Relaxed surfaces of KP4Al3Sn (P3m1)

Miller indices refer to the conventional cell with roughly a = 3.9 Å, c = 16.0 Å. A slab's termination, or an adsorbate's site, needn't be the most stable one. Unless it was free, the lattice is the bulk crystal's, which may come from another functional.

A (0001) slab (3 Al, 1 K, 4 P and 1 Sn atoms), relaxed in r2SCAN+rVV10 with the first 3 atoms held:
9
Lattice="3.8937 0 0 -1.9468 3.372 0 0 0 28.5144" pbc="T T F"
P 0 2.248 13.231
Al 1.947 1.124 13.963
P 1.947 1.124 16.367
K 0 0 7.851
P 1.947 1.124 9.995
Al 0 2.248 10.858
Al 0 0 17.139
P 0 0 19.488
Sn 0 2.248 20.779

A (11-20) slab (18 Al, 6 K, 24 P and 6 Sn atoms), relaxed in r2SCAN+rVV10:
54
Lattice="6.7441 0 0 0 15.9544 0 0 0 25.2942" pbc="T T F"
K 6.474 4.112 6.276
P 6.592 11.473 7.509
P 4.414 8.481 7.634
P 4.636 2.1 7.689
P 2.259 5.321 7.736
Sn 1.875 12.836 8.028
Al 6.435 9.336 8.329
Al 2.771 3.128 8.41
Al 4.218 6.312 8.372
K 3.457 15.735 9.312
Sn 5.657 12.709 9.616
P 1.184 2.045 9.714
Al 5.641 2.761 9.683
Al 1.182 5.966 9.74
Al 3.412 9.141 9.667
P 3.36 11.498 9.673
P 5.695 5.204 9.764
P 1.175 8.363 9.812
K 0.063 15.705 11.53
P 4.526 8.364 11.623
P 4.534 1.963 11.657
Al 2.29 2.779 11.709
P 2.316 5.209 11.678
Al 4.554 5.969 11.712
P 0.007 11.471 11.653
Sn 2.259 12.745 11.693
Al 0.028 9.106 11.753
Al 3.4 9.106 13.541
P 1.162 1.963 13.637
Al 5.662 2.779 13.585
P 5.688 5.209 13.616
Al 1.182 5.969 13.583
P 3.379 11.471 13.641
Sn 5.631 12.745 13.601
P 1.154 8.364 13.671
K 3.435 15.705 13.764
P 2.323 5.204 15.531
P 4.547 8.363 15.482
P 4.556 2.045 15.58
Al 2.269 2.761 15.611
Al 4.554 5.966 15.554
Al 0.04 9.141 15.627
P 6.732 11.498 15.621
Sn 2.285 12.709 15.678
K 0.085 15.735 15.982
Al 6.143 3.128 16.884
Al 0.846 6.312 16.922
Al 3.063 9.336 16.966
Sn 5.247 12.836 17.267
P 1.264 2.1 17.605
P 5.631 5.321 17.558
P 1.042 8.481 17.66
P 3.22 11.473 17.785
K 3.102 4.112 19.019

A (0001) slab (6 Al, 2 K, 8 P and 2 Sn atoms), relaxed in r2SCAN+rVV10 with the first 10 atoms held:
18
Lattice="3.8937 0 0 0 6.7441 0 0 0 31.5144" pbc="T T F"
P 0 2.248 13.231
P 1.947 5.62 13.231
Al 1.947 1.124 13.963
Al 0 4.496 13.963
P 1.947 1.124 16.367
P 0 4.496 16.367
Al 0 0 17.099
Al 1.947 3.372 17.099
P 0 0 19.481
P 1.947 3.372 19.481
K 0 0.051 7.942
P 1.947 1.133 10.038
P 0 4.49 9.969
Al 0 2.277 10.813
Al 1.947 5.59 10.821
Sn 0 2.232 20.697
Sn 1.947 5.641 20.763
K 1.947 3.318 23.374

A (11-21) slab (18 Al, 6 K, 24 P and 6 Sn atoms), relaxed in r2SCAN+rVV10 with the first 20 atoms held:
54
Lattice="6.7441 0 0 3.372 16.0728 0 0 0 26.7916" pbc="T T F"
Sn 5.62 12.61 11.282
K 3.372 15.588 11.645
P 4.496 1.73 11.915
Al 2.248 2.544 12.014
P 2.248 4.926 12.305
Al 4.496 5.653 12.394
P 4.496 8.039 12.685
Al 6.744 8.766 12.774
P 6.744 11.131 13.062
Sn 8.992 12.375 13.214
K 6.744 15.353 13.578
P 1.124 1.494 13.848
Al 5.62 2.308 13.947
P 5.62 4.691 14.238
Al 7.868 5.417 14.326
P 7.868 7.803 14.618
Al 3.372 8.53 14.706
P 3.372 10.895 14.995
Sn 5.62 12.139 15.147
K 3.372 15.117 15.51
K 6.416 4.395 6.899
P 4.575 2.18 7.984
P 2.25 5.454 8.396
P 4.382 8.66 8.693
Al 2.741 3.187 8.81
P 6.596 11.723 9.005
K 6.516 15.698 9.023
Al 4.194 6.404 9.135
Al 6.4 9.465 9.457
Sn 8.714 12.878 9.694
P 1.133 1.972 9.966
Al 5.587 2.671 10.027
P 5.655 5.112 10.367
Al 7.886 5.881 10.448
P 7.884 8.263 10.763
Al 3.394 8.999 10.815
P 3.381 11.331 11.113
P 4.482 1.271 15.8
Al 2.206 2.03 15.928
P 2.28 4.44 16.148
Al 4.521 5.177 16.297
P 4.526 7.572 16.524
Al 6.78 8.305 16.686
P 6.742 10.653 16.96
Sn 8.975 11.954 17.137
Al 6.051 2.235 17.249
P 1.14 1.016 17.752
Al 7.593 5.296 17.761
Al 3.047 8.415 18.102
P 5.577 4.294 18.197
K 7.09 15.505 18.422
P 7.776 7.44 18.633
Sn 5.307 11.902 18.689
P 3.245 10.513 19.062

A (11-22) slab (18 Al, 6 K, 24 P and 6 Sn atoms), relaxed in r2SCAN+rVV10 with the first 20 atoms held:
54
Lattice="6.7441 0 0 0 16.4227 0 0 0 27.5592" pbc="T T F"
Al 5.62 1.566 11.757
P 0 10.432 11.917
Sn 2.248 11.649 12.214
P 5.62 3.898 12.326
Al 1.124 4.609 12.5
K 0 14.564 12.925
P 1.124 6.945 13.07
Al 3.372 7.656 13.243
P 4.496 0.308 13.454
Al 2.248 1.105 13.648
P 3.372 9.97 13.808
Sn 5.62 11.188 14.105
P 2.248 3.437 14.218
Al 4.496 4.148 14.391
K 3.372 14.102 14.817
P 4.496 6.483 14.961
Al 0 7.194 15.135
P 1.124 16.269 15.345
Al 5.62 0.643 15.54
P 0 9.509 15.699
P 1.172 1.823 7.773
P 5.548 4.971 8.469
K 6.608 15.555 8.523
Al 6 2.702 8.623
Al 0.833 5.709 9.234
P 1.011 8.03 9.178
P 4.501 1.256 9.674
Al 2.232 2.031 9.834
P 3.215 11.059 9.855
Al 3.025 8.747 10.011
P 2.283 4.366 10.455
Sn 5.396 12.092 10.546
Al 4.527 5.095 10.574
K 3.32 15.051 10.855
P 4.518 7.424 11.199
Al 0.034 8.137 11.312
P 1.119 0.757 11.555
Sn 2.237 10.753 16
P 5.661 2.973 16.102
Al 1.168 3.672 16.323
P 1.157 6.023 16.836
Al 2.677 0.591 16.941
K 0.114 13.69 16.894
Al 3.409 6.741 17.069
P 4.559 15.773 17.274
P 3.365 9.054 17.613
Al 4.22 3.616 17.799
Sn 5.622 10.286 17.935
P 2.216 2.54 18.102
Al 6.42 6.672 18.495
P 4.399 5.649 18.908
K 3.737 13.397 19.188
Sn 1.901 10.081 19.439
P 6.601 8.647 19.703

A (0001) slab (9 Al, 3 K, 12 P and 3 Sn atoms), relaxed in r2SCAN+rVV10 with the first 15 atoms held:
27
Lattice="6.7441 0 0 3.372 5.8405 0 0 0 31.5144" pbc="T T F"
P 2.248 0 13.231
P 5.62 1.947 13.231
P 2.248 3.894 13.231
Al 4.496 0 13.963
Al 1.124 1.947 13.963
Al 4.496 3.894 13.963
P 4.496 0 16.367
P 1.124 1.947 16.367
P 4.496 3.894 16.367
Al 0 0 17.099
Al 3.372 1.947 17.099
Al 6.744 3.894 17.099
P 0 0 19.481
P 3.372 1.947 19.481
P 6.744 3.894 19.481
K 0 0 7.979
K 3.372 1.947 7.979
P 7.86 1.962 10.018
P 4.513 3.894 10.018
P 7.86 5.826 10.018
Al 2.246 0.003 10.832
Al 5.618 1.944 10.832
Al 2.252 3.894 10.832
Sn 2.234 0.024 20.739
Sn 5.606 1.923 20.739
Sn 2.276 3.894 20.739
K 6.744 3.894 23.286
